Relaxed structures from a DFT study of C6H6 adsorbed on Ir(211)

They can include metastable forms and reference structures, such as a clean host or a free molecule. Learned potentials proposed many of the starting structures, and made any amorphous part.

A slab (C6H6Ir72), relaxed in rev-vdW-DF2 with the first 36 atoms held:
84
Lattice="10.5678 0 0 -2.1136 10.3543 0 0 0 25" pbc="T T F"
Ir 9.511 0.863 6
Ir 7.397 2.589 6
Ir 5.284 4.314 6
Ir 3.17 6.04 6
Ir 1.057 7.766 6
Ir -1.057 9.492 6
Ir 3.523 0 6.788
Ir 1.409 1.726 6.788
Ir -0.705 3.451 6.788
Ir 7.75 5.177 6.788
Ir 5.636 6.903 6.788
Ir 3.523 8.629 6.788
Ir 5.988 0.863 7.575
Ir 3.875 2.589 7.575
Ir 1.761 4.314 7.575
Ir -0.352 6.04 7.575
Ir 8.102 7.766 7.575
Ir 5.988 9.492 7.575
Ir 0 0 8.363
Ir 8.454 1.726 8.363
Ir 6.341 3.451 8.363
Ir 4.227 5.177 8.363
Ir 2.114 6.903 8.363
Ir 0 8.629 8.363
Ir 2.466 0.863 9.151
Ir 0.352 2.589 9.151
Ir 8.806 4.314 9.151
Ir 6.693 6.04 9.151
Ir 4.579 7.766 9.151
Ir 2.466 9.492 9.151
Ir 7.045 0 9.938
Ir 4.932 1.726 9.938
Ir 2.818 3.451 9.938
Ir 0.705 5.177 9.938
Ir -1.409 6.903 9.938
Ir 7.045 8.629 9.938
Ir 9.501 0.85 10.72
Ir 7.385 2.572 10.718
Ir 5.27 4.296 10.717
Ir 3.153 6.019 10.729
Ir 1.041 7.748 10.717
Ir -1.07 9.476 10.718
Ir 5.616 6.881 11.448
Ir 3.506 8.605 11.448
Ir 1.374 1.714 11.494
Ir 9.859 3.415 11.494
Ir 7.738 5.153 11.451
Ir 1.388 10.338 11.451
Ir 5.99 0.872 12.253
Ir 3.862 2.613 12.268
Ir 1.761 4.314 12.289
Ir -0.326 6.032 12.268
Ir 8.111 7.769 12.253
Ir 5.994 9.498 12.253
Ir 8.443 1.717 13.123
Ir 6.328 3.456 13.146
Ir 4.227 5.185 13.144
Ir 2.122 6.904 13.144
Ir 0.007 8.617 13.146
Ir 8.448 10.342 13.123
Ir 2.488 0.807 13.75
Ir 8.747 4.326 13.75
Ir 6.674 6.027 13.773
Ir 4.569 7.753 13.769
Ir 2.457 9.471 13.773
Ir 0.313 2.541 13.974
Ir 4.922 1.628 14.49
Ir 9.065 6.873 14.49
Ir 6.978 8.555 14.502
Ir 4.873 10.274 14.502
Ir 2.829 3.377 14.557
Ir 0.629 5.173 14.557
C 0.836 2.056 16.151
C -0.266 2.954 16.151
H 0.652 0.988 16.282
H 9.292 2.56 16.282
C 2.187 2.561 16.445
C -0.043 4.38 16.445
C 2.418 3.967 16.645
C 1.288 4.889 16.646
H 2.905 1.842 16.846
H -0.891 4.939 16.845
H 3.344 4.293 17.122
H 1.421 5.862 17.123

A slab (C6H6Ir72), relaxed in rev-vdW-DF2 with the first 36 atoms held:
84
Lattice="10.5678 0 0 -2.1136 10.3543 0 0 0 25" pbc="T T F"
Ir 9.511 0.863 6
Ir 7.397 2.589 6
Ir 5.284 4.314 6
Ir 3.17 6.04 6
Ir 1.057 7.766 6
Ir -1.057 9.492 6
Ir 3.523 0 6.788
Ir 1.409 1.726 6.788
Ir -0.705 3.451 6.788
Ir 7.75 5.177 6.788
Ir 5.636 6.903 6.788
Ir 3.523 8.629 6.788
Ir 5.988 0.863 7.575
Ir 3.875 2.589 7.575
Ir 1.761 4.314 7.575
Ir -0.352 6.04 7.575
Ir 8.102 7.766 7.575
Ir 5.988 9.492 7.575
Ir 0 0 8.363
Ir 8.454 1.726 8.363
Ir 6.341 3.451 8.363
Ir 4.227 5.177 8.363
Ir 2.114 6.903 8.363
Ir 0 8.629 8.363
Ir 2.466 0.863 9.151
Ir 0.352 2.589 9.151
Ir 8.806 4.314 9.151
Ir 6.693 6.04 9.151
Ir 4.579 7.766 9.151
Ir 2.466 9.492 9.151
Ir 7.045 0 9.938
Ir 4.932 1.726 9.938
Ir 2.818 3.451 9.938
Ir 0.705 5.177 9.938
Ir -1.409 6.903 9.938
Ir 7.045 8.629 9.938
Ir 9.496 0.845 10.717
Ir 7.384 2.572 10.718
Ir 5.274 4.302 10.72
Ir 3.158 6.024 10.718
Ir 1.043 7.747 10.717
Ir -1.073 9.471 10.729
Ir 1.392 1.702 11.448
Ir 1.389 10.333 11.448
Ir 9.842 3.436 11.451
Ir 7.715 5.165 11.493
Ir 5.632 6.866 11.494
Ir 3.511 8.604 11.451
Ir 5.997 0.866 12.253
Ir 3.88 2.595 12.253
Ir 1.763 4.323 12.253
Ir -0.365 6.064 12.268
Ir 8.102 7.765 12.289
Ir 6.015 9.484 12.268
Ir 0.008 0.001 13.144
Ir 8.461 1.714 13.146
Ir 6.335 3.439 13.123
Ir 4.216 5.169 13.123
Ir 2.101 6.907 13.146
Ir 0 8.637 13.144
Ir 2.456 0.851 13.769
Ir 0.344 2.568 13.773
Ir 8.829 4.258 13.751
Ir 4.519 7.777 13.75
Ir 2.447 9.479 13.773
Ir 6.656 5.992 13.973
Ir 4.865 1.653 14.502
Ir 2.76 3.371 14.502
Ir 0.694 5.079 14.49
Ir 4.837 10.324 14.49
Ir 9.172 6.831 14.557
Ir 6.968 8.622 14.558
C 6.085 6.391 16.149
C 7.195 5.503 16.154
H 7.021 4.432 16.279
H 5.079 5.986 16.28
C 8.541 6.019 16.449
C 6.295 7.819 16.443
C 8.759 7.429 16.645
C 7.621 8.339 16.646
H 5.44 8.369 16.843
H 9.265 5.308 16.853
H -0.884 7.764 17.119
H 7.744 9.312 17.127

A slab (C6H6Ir72), relaxed in rev-vdW-DF2 with the first 36 atoms held:
84
Lattice="10.5678 0 0 -2.1136 10.3543 0 0 0 25" pbc="T T F"
Ir 9.511 0.863 6
Ir 7.397 2.589 6
Ir 5.284 4.314 6
Ir 3.17 6.04 6
Ir 1.057 7.766 6
Ir -1.057 9.492 6
Ir 3.523 0 6.788
Ir 1.409 1.726 6.788
Ir -0.705 3.451 6.788
Ir 7.75 5.177 6.788
Ir 5.636 6.903 6.788
Ir 3.523 8.629 6.788
Ir 5.988 0.863 7.575
Ir 3.875 2.589 7.575
Ir 1.761 4.314 7.575
Ir -0.352 6.04 7.575
Ir 8.102 7.766 7.575
Ir 5.988 9.492 7.575
Ir 0 0 8.363
Ir 8.454 1.726 8.363
Ir 6.341 3.451 8.363
Ir 4.227 5.177 8.363
Ir 2.114 6.903 8.363
Ir 0 8.629 8.363
Ir 2.466 0.863 9.151
Ir 0.352 2.589 9.151
Ir 8.806 4.314 9.151
Ir 6.693 6.04 9.151
Ir 4.579 7.766 9.151
Ir 2.466 9.492 9.151
Ir 7.045 0 9.938
Ir 4.932 1.726 9.938
Ir 2.818 3.451 9.938
Ir 0.705 5.177 9.938
Ir -1.409 6.903 9.938
Ir 7.045 8.629 9.938
Ir 9.494 0.842 10.729
Ir 7.382 2.571 10.717
Ir 5.271 4.298 10.718
Ir 3.16 6.028 10.72
Ir 1.044 7.749 10.718
Ir -1.071 9.473 10.717
Ir 1.389 1.704 11.448
Ir 9.846 3.428 11.448
Ir 7.729 5.161 11.451
Ir 5.602 6.891 11.493
Ir 3.519 8.591 11.494
Ir 1.398 10.33 11.451
Ir 6.015 0.855 12.268
Ir 3.884 2.591 12.253
Ir 1.767 4.321 12.253
Ir -0.351 6.049 12.253
Ir 8.089 7.79 12.268
Ir 5.988 9.491 12.289
Ir 0 0.008 13.144
Ir 8.462 1.726 13.144
Ir 6.348 3.439 13.146
Ir 4.221 5.165 13.123
Ir 2.103 6.894 13.123
Ir -0.013 8.633 13.146
Ir 2.448 0.85 13.773
Ir 0.342 2.576 13.769
Ir 8.798 4.293 13.773
Ir 6.716 5.983 13.75
Ir 2.406 9.502 13.75
Ir 4.542 7.718 13.974
Ir 4.838 1.696 14.49
Ir 2.751 3.378 14.502
Ir 0.646 5.097 14.502
Ir 9.149 6.805 14.49
Ir 7.058 8.556 14.557
Ir 4.855 10.349 14.558
C 3.971 8.12 16.15
C 5.078 7.229 16.153
H 4.901 6.159 16.279
H 2.964 7.718 16.282
C 6.426 7.741 16.448
C 4.185 9.547 16.444
C 6.648 9.15 16.645
C 5.512 10.064 16.647
H 7.147 7.027 16.85
H 3.332 10.099 16.845
H 7.752 0.682 17.126
H 7.573 9.482 17.121

A slab (C6H6Ir72), relaxed in rev-vdW-DF2 with the first 36 atoms held:
84
Lattice="10.5678 0 0 -2.1136 10.3543 0 0 0 25" pbc="T T F"
Ir 9.511 0.863 6
Ir 7.397 2.589 6
Ir 5.284 4.314 6
Ir 3.17 6.04 6
Ir 1.057 7.766 6
Ir -1.057 9.492 6
Ir 3.523 0 6.788
Ir 1.409 1.726 6.788
Ir -0.705 3.451 6.788
Ir 7.75 5.177 6.788
Ir 5.636 6.903 6.788
Ir 3.523 8.629 6.788
Ir 5.988 0.863 7.575
Ir 3.875 2.589 7.575
Ir 1.761 4.314 7.575
Ir -0.352 6.04 7.575
Ir 8.102 7.766 7.575
Ir 5.988 9.492 7.575
Ir 0 0 8.363
Ir 8.454 1.726 8.363
Ir 6.341 3.451 8.363
Ir 4.227 5.177 8.363
Ir 2.114 6.903 8.363
Ir 0 8.629 8.363
Ir 2.466 0.863 9.151
Ir 0.352 2.589 9.151
Ir 8.806 4.314 9.151
Ir 6.693 6.04 9.151
Ir 4.579 7.766 9.151
Ir 2.466 9.492 9.151
Ir 7.045 0 9.938
Ir 4.932 1.726 9.938
Ir 2.818 3.451 9.938
Ir 0.705 5.177 9.938
Ir -1.409 6.903 9.938
Ir 7.045 8.629 9.938
Ir 9.497 0.845 10.721
Ir 7.382 2.57 10.715
Ir 5.27 4.291 10.715
Ir 3.154 6.02 10.723
Ir 1.036 7.747 10.715
Ir -1.072 9.473 10.715
Ir 1.39 1.705 11.461
Ir 9.846 3.429 11.46
Ir 7.734 5.155 11.451
Ir 5.619 6.878 11.454
Ir 3.501 8.607 11.454
Ir 1.39 10.334 11.451
Ir 5.988 0.875 12.254
Ir 3.858 2.61 12.282
Ir 1.767 4.322 12.305
Ir -0.328 6.028 12.282
Ir 8.114 7.768 12.254
Ir 5.993 9.498 12.252
Ir 8.449 1.725 13.148
Ir 6.344 3.457 13.147
Ir 4.233 5.185 13.115
Ir 2.119 6.91 13.115
Ir 0.005 8.633 13.147
Ir -2.113 10.349 13.148
Ir 2.461 0.829 13.773
Ir 0.326 2.556 13.765
Ir 8.773 4.303 13.773
Ir 6.677 6.029 13.774
Ir 4.576 7.761 13.774
Ir 2.458 9.475 13.775
Ir 4.896 1.633 14.494
Ir 9.075 6.849 14.494
Ir 6.988 8.554 14.5
Ir 4.87 10.283 14.5
Ir 2.807 3.368 14.583
Ir 0.62 5.147 14.584
C 2.012 3.459 16.631
C 3.344 4.004 16.618
C 0.87 4.375 16.631
C 1.112 5.794 16.625
C 3.536 5.436 16.651
H 4.556 5.825 16.68
C 2.468 6.293 16.655
H 2.625 7.373 16.688
H 4.175 3.375 16.947
H 1.849 2.44 16.988
H -0.091 3.994 16.981
H 0.317 6.466 16.959
